Relaxed structures: Fm-3m RbF(100) on Fm-3m PbSe(100)

5 cells of RbF(100) on 4 of PbSe(100), with [031] along [011]; the film is strained by −1.6% and −1.6% in the plane and +0.9% along its normal. The learned potential PET-MAD placed the film on the substrate, for up to three pairs of terminations. DFT then relaxed up to 6 Å on each side of the interface, with the rest of the substrate held and the rest of the film rigid, and the same atoms of each slab alone.

The interface (35 F, 32 Pb, 35 Rb and 32 Se atoms), relaxed in r2SCAN+rVV10:
134
Lattice="8.6904 0 0 0 8.6904 0 0 0 56" pbc="T T F"
Pb 2.167 2.171 7.148
Pb 6.513 2.171 7.148
Se 4.343 4.338 7.128
Se 8.688 4.338 7.128
Pb 2.167 6.516 7.148
Pb 6.513 6.516 7.148
Se 4.343 8.683 7.128
Se 8.688 8.683 7.128
Pb 4.342 0 10.026
Pb 8.687 0 10.026
Se 2.168 2.169 10.033
Se 6.513 2.169 10.033
Pb 4.342 4.345 10.026
Pb 8.687 4.345 10.026
Se 2.168 6.514 10.033
Se 6.513 6.514 10.033
Se 0 0 13.235
Se 4.345 0 13.235
Pb 2.173 2.173 13.235
Pb 6.518 2.173 13.235
Se 0 4.345 13.235
Se 4.345 4.345 13.235
Pb 2.173 6.518 13.235
Pb 6.518 6.518 13.235
Pb 0 0 16.307
Pb 4.345 0 16.307
Se 2.173 2.173 16.307
Se 6.518 2.173 16.307
Pb 0 4.345 16.307
Pb 4.345 4.345 16.307
Se 2.173 6.518 16.307
Se 6.518 6.518 16.307
Se 0 0 19.38
Se 4.345 0 19.38
Pb 2.173 2.173 19.38
Pb 6.518 2.173 19.38
Se 0 4.345 19.38
Se 4.345 4.345 19.38
Pb 2.173 6.518 19.38
Pb 6.518 6.518 19.38
Pb 0 0 22.452
Pb 4.345 0 22.452
Se 2.173 2.173 22.452
Se 6.518 2.173 22.452
Pb 0 4.345 22.452
Pb 4.345 4.345 22.452
Se 2.173 6.518 22.452
Se 6.518 6.518 22.452
Pb 2.173 2.199 25.572
Pb 6.543 2.211 25.64
Se 0.014 4.331 25.581
Pb 2.157 6.467 25.575
Pb 6.543 6.455 25.63
Se 0.001 8.672 25.577
Se 4.362 8.682 25.555
Se 4.348 4.336 25.67
Pb 0.01 8.654 28.396
Pb 4.364 8.667 28.376
Se 2.15 2.123 28.496
Se 2.218 6.529 28.506
Se 6.577 2.145 28.587
Pb 4.312 4.492 28.602
Se 6.474 6.519 28.583
Pb 0.082 4.125 28.767
F 0.342 3.667 31.186
F 3.898 5.196 31.661
Rb 2.992 2.611 31.831
Rb 6.465 4.425 31.841
Rb 1.311 6.226 31.846
Rb 8.168 0.972 31.864
Rb 4.795 7.846 31.884
F 2.126 0.08 32.047
F 5.577 1.797 32.117
F 7.407 7.037 32.112
Rb 2.151 0.049 34.744
F 8.238 0.984 34.707
F 2.963 2.69 34.71
Rb 0.394 3.551 34.705
F 6.513 4.399 34.703
Rb 3.916 5.248 34.69
F 1.318 6.098 34.711
F 4.755 7.835 34.723
Rb 5.586 1.776 34.775
Rb 7.396 7.036 34.773
F 2.152 0.056 37.547
Rb 8.236 0.925 37.547
F 5.628 1.794 37.547
Rb 3.021 2.663 37.547
F 0.414 3.532 37.547
Rb 6.497 4.401 37.547
F 3.89 5.27 37.547
Rb 1.283 6.139 37.547
F 7.366 7.008 37.547
Rb 4.759 7.877 37.547
Rb 2.152 0.056 40.368
F 8.236 0.925 40.368
Rb 5.628 1.794 40.368
F 3.021 2.663 40.368
Rb 0.414 3.532 40.368
F 6.497 4.401 40.368
Rb 3.89 5.27 40.368
F 1.283 6.139 40.368
Rb 7.366 7.008 40.368
F 4.759 7.877 40.368
F 2.152 0.056 43.188
Rb 8.236 0.925 43.188
F 5.628 1.794 43.188
Rb 3.021 2.663 43.188
F 0.414 3.532 43.188
Rb 6.497 4.401 43.188
F 3.89 5.27 43.188
Rb 1.283 6.139 43.188
F 7.366 7.008 43.188
Rb 4.759 7.877 43.188
Rb 2.16 0.064 46.003
F 8.237 0.932 46.037
Rb 5.636 1.802 46.003
F 3.023 2.67 46.037
Rb 0.422 3.54 46.003
F 6.499 4.408 46.037
Rb 3.898 5.278 46.003
F 1.285 6.146 46.037
Rb 7.374 7.016 46.003
F 4.761 7.884 46.037
F 2.149 0.057 48.776
Rb 8.234 0.927 48.835
F 5.625 1.795 48.776
Rb 3.02 2.665 48.835
F 0.411 3.533 48.776
Rb 6.496 4.403 48.835
F 3.887 5.271 48.776
Rb 1.282 6.141 48.835
F 7.363 7.01 48.776
Rb 4.758 7.879 48.835

The strained slab of Fm-3m RbF(100) alone (35 F and 35 Rb atoms), relaxed in r2SCAN+rVV10:
70
Lattice="8.6904 0 0 0 8.6904 0 0 0 30.24" pbc="T T F"
Rb 3.028 2.655 6.65
Rb 1.291 6.126 6.65
F 2.156 0.046 6.711
Rb 8.243 0.916 6.654
F 5.633 1.784 6.711
F 0.42 3.523 6.713
Rb 6.505 4.391 6.657
F 3.894 5.258 6.714
F 7.372 6.998 6.71
Rb 4.766 7.867 6.656
Rb 2.162 0.043 9.49
F 8.242 0.915 9.457
Rb 5.636 1.782 9.494
F 3.027 2.651 9.456
Rb 0.425 3.522 9.492
F 6.504 4.39 9.459
Rb 3.9 5.256 9.491
F 1.291 6.128 9.456
Rb 7.379 6.996 9.492
F 4.766 7.865 9.457
F 2.165 0.042 12.303
Rb 8.248 0.911 12.303
F 5.641 1.78 12.303
Rb 3.034 2.649 12.303
F 0.427 3.518 12.303
Rb 6.51 4.387 12.303
F 3.903 5.256 12.303
Rb 1.296 6.125 12.303
F 7.379 6.994 12.303
Rb 4.772 7.863 12.303
Rb 2.165 0.042 15.123
F 8.248 0.911 15.123
Rb 5.641 1.78 15.123
F 3.034 2.649 15.123
Rb 0.427 3.518 15.123
F 6.51 4.387 15.123
Rb 3.903 5.256 15.123
F 1.296 6.125 15.123
Rb 7.379 6.994 15.123
F 4.772 7.863 15.123
F 2.165 0.042 17.943
Rb 8.248 0.911 17.943
F 5.641 1.78 17.943
Rb 3.034 2.649 17.943
F 0.427 3.518 17.943
Rb 6.51 4.387 17.943
F 3.903 5.256 17.943
Rb 1.296 6.125 17.943
F 7.379 6.994 17.943
Rb 4.772 7.863 17.943
Rb 2.173 0.05 20.758
F 8.25 0.918 20.792
Rb 5.649 1.788 20.758
F 3.036 2.656 20.792
Rb 0.435 3.526 20.758
F 6.512 4.394 20.792
Rb 3.911 5.264 20.758
F 1.298 6.132 20.792
Rb 7.387 7.002 20.758
F 4.774 7.87 20.792
F 2.162 0.043 23.531
F 5.638 1.781 23.531
F 0.424 3.519 23.531
F 3.9 5.257 23.531
F 7.376 6.995 23.531
Rb 8.247 0.913 23.59
Rb 3.033 2.651 23.59
Rb 6.509 4.389 23.59
Rb 1.295 6.127 23.59
Rb 4.771 7.865 23.59
